Relaxed surfaces of Li3Ca2PN4 (P21)

Miller indices refer to the conventional cell with roughly a = 6.0 Å, b = 6.8 Å, c = 5.6 Å, beta = 90.2°. A slab's termination, or an adsorbate's site, needn't be the most stable one. Unless it was free, the lattice is the bulk crystal's, which may come from another functional.

A (10-1) slab (12 Ca, 18 Li, 24 N and 6 P atoms), relaxed in r2SCAN:
60
Lattice="6.7841 0 0 0 8.1798 0 0 0 27.0422" pbc="T T F"
Li 3.553 2.699 7.463
Ca 3.25 5.734 7.676
Li 6.738 3.427 7.896
N 4.784 4.068 8.021
N 1.279 4.958 8.258
Li 6.174 5.5 8.447
N 6.19 2.051 9.234
N 3.421 2.042 9.265
P 4.822 3.045 9.348
Li 2.119 3.611 9.432
Ca 1.383 0.642 9.465
Ca 4.873 0.037 9.704
P 1.354 5.865 9.689
N 2.763 6.812 9.653
N 0.024 6.854 9.789
N 4.813 3.854 10.799
N 1.418 4.782 10.941
Li 3.408 5.253 11.055
Li 6.106 5.521 11.175
Ca 0.052 2.856 11.337
Li 2.913 7.474 11.6
Ca 3.405 2.163 11.74
Li 6.78 7.732 11.874
N 4.736 0.187 12.047
N 1.401 1.064 12.273
N 6.09 6.287 13.188
Ca 1.419 4.973 13.32
N 3.363 6.347 13.252
P 4.75 7.27 13.292
Li 5.672 1.222 13.414
Li 2.28 8.014 13.628
Ca 4.811 4.263 13.722
P 1.358 1.966 13.75
N 6.755 2.89 13.79
N 2.698 2.949 13.854
N 4.793 8.173 14.769
N 1.344 0.87 14.996
Li 3.388 1.505 15.168
Ca 0.013 7.073 15.303
Li 6.305 1.763 15.443
Ca 3.444 6.38 15.705
Li 2.714 3.715 15.868
Li 0.016 3.983 15.987
N 4.81 4.454 16.101
N 1.421 5.383 16.243
Ca 1.481 1.019 17.338
N 3.416 2.382 17.253
N 6.155 2.424 17.389
P 4.746 3.372 17.353
Ca 4.775 0.415 17.577
Li 5.511 5.625 17.611
P 1.43 6.191 17.694
N 0.029 7.195 17.777
N 2.798 7.186 17.808
Li 2.782 3.737 18.596
N 4.671 4.278 18.784
N 1.392 5.169 19.021
Li 3.346 5.809 19.146
Ca 6.642 3.503 19.366
Li 0.161 6.537 19.58

A (101) slab (12 Ca, 18 Li, 24 N and 6 P atoms), relaxed in r2SCAN:
60
Lattice="6.7841 0 0 0 8.2014 0 0 0 26.7681" pbc="T T F"
Li 4.584 3.863 6.445
N 4.686 2.318 7.568
Ca 4.63 0.003 7.757
N 4.753 5.047 7.919
Li 6.54 1.922 8.218
Li 2.885 1.996 8.415
P 4.751 3.545 8.706
Ca 6.777 5.611 8.808
N 2.669 8.195 8.937
N 6.634 8.151 8.969
N 6.169 3.394 9.599
Ca 3.341 5.928 9.622
N 3.43 3.43 9.717
P 1.284 8.035 9.843
Li 6.181 1.471 10.387
Li 3.345 1.173 10.569
N 1.282 6.496 10.61
Li 5.671 7.568 10.638
Ca 1.419 3.392 10.967
N 1.294 0.984 11.064
N 4.697 6.159 11.599
Ca 4.811 3.777 11.687
N 4.789 0.661 11.941
Li 2.132 7.683 12.016
Li 6.74 5.943 12.08
Li 2.918 5.662 12.487
P 4.727 7.363 12.749
Ca 6.769 1.197 13.087
N 6.732 3.707 13.087
N 2.7 3.787 13.061
Ca 3.377 1.586 13.681
N 6.092 7.198 13.707
N 3.34 7.277 13.681
P 1.335 3.622 14.02
Li 6.31 5.323 14.282
Li 3.348 5.042 14.688
N 1.397 2.122 14.827
Li 5.524 3.302 14.752
Ca 1.419 7.208 15.082
N 1.304 4.826 15.169
N 4.686 1.799 15.704
Ca 4.811 7.592 15.801
Li 2.279 3.417 16.131
Li 6.737 1.611 16.199
N 4.674 4.489 16.158
Li 2.789 1.312 16.381
P 4.676 2.95 16.925
Ca 6.733 5.056 17.146
N 0.038 7.555 17.051
N 2.777 7.591 17.169
N 3.241 2.834 17.799
N 6.061 2.79 17.831
Ca 3.385 5.374 17.961
P 1.359 7.44 18.062
Li 6.277 0.788 18.353
Li 3.148 0.862 18.55
N 1.361 5.938 18.849
Ca 1.238 2.78 19.011
N 1.294 0.466 19.2
Li 1.192 7.121 20.323

A (110) slab (12 Ca, 18 Li, 24 N and 6 P atoms), relaxed in r2SCAN with the first 20 atoms held:
60
Lattice="5.602 0 0 -0.0158 9.0403 0 0 0 27.9936" pbc="T T F"
Ca 3.146 1.426 11.994
Li 0.55 6.807 12.208
N 1.235 0.027 12.537
N 4.144 6.627 12.742
Ca 2.399 4.765 12.828
Li 4.996 8.448 13.056
Li 5.005 3.205 13.25
N 1.41 2.653 13.362
P 0.791 1.147 13.746
N 4.728 1.199 13.801
N 0.827 6.008 14.129
Ca 2.408 7.829 14.132
P 4.764 6.056 14.187
N 4.16 4.522 14.504
Li 0.554 4.141 15.081
N 1.394 0.639 15.227
Ca 3.155 2.332 15.198
Li 5 0.018 15.532
N 4.32 7.114 15.451
Li 0.542 6.521 16
Ca 2.812 6.5 7.424
Li 0.486 3.019 7.824
N 1.194 5.101 8.054
Li 4.883 4.651 8.243
N 4.151 2.745 8.305
Ca 2.503 0.848 8.472
N 1.473 7.73 8.836
Li 5.195 8.328 8.772
N 4.659 6.378 9.117
P 0.739 6.243 9.199
N 0.874 2.067 9.611
Ca 2.46 3.918 9.619
P 4.793 2.152 9.699
N 4.217 0.579 10.001
Li 0.552 0.234 10.671
N 1.304 5.767 10.7
Ca 3.161 7.412 10.695
N 4.362 3.158 10.999
Li 5.017 5.07 11.03
Li 0.583 2.589 11.52
Ca 3.106 5.319 16.487
Li 0.559 1.796 16.706
N 1.173 3.978 17.053
N 4.156 1.497 17.166
Ca 2.396 8.788 17.297
Li 4.863 7.135 17.563
Li 4.944 3.286 17.773
N 1.366 6.655 17.786
P 0.749 5.144 18.236
N 4.674 5.206 18.316
N 0.824 0.856 18.639
P 4.744 0.942 18.647
Ca 2.367 2.765 18.846
N 4.151 8.447 18.924
Li 0.463 8.001 19.147
Ca 3.075 6.391 19.578
N 1.384 4.723 19.689
N 4.419 2.113 19.772
Li 5.159 3.952 20.039
Li 0.383 1.407 20.539
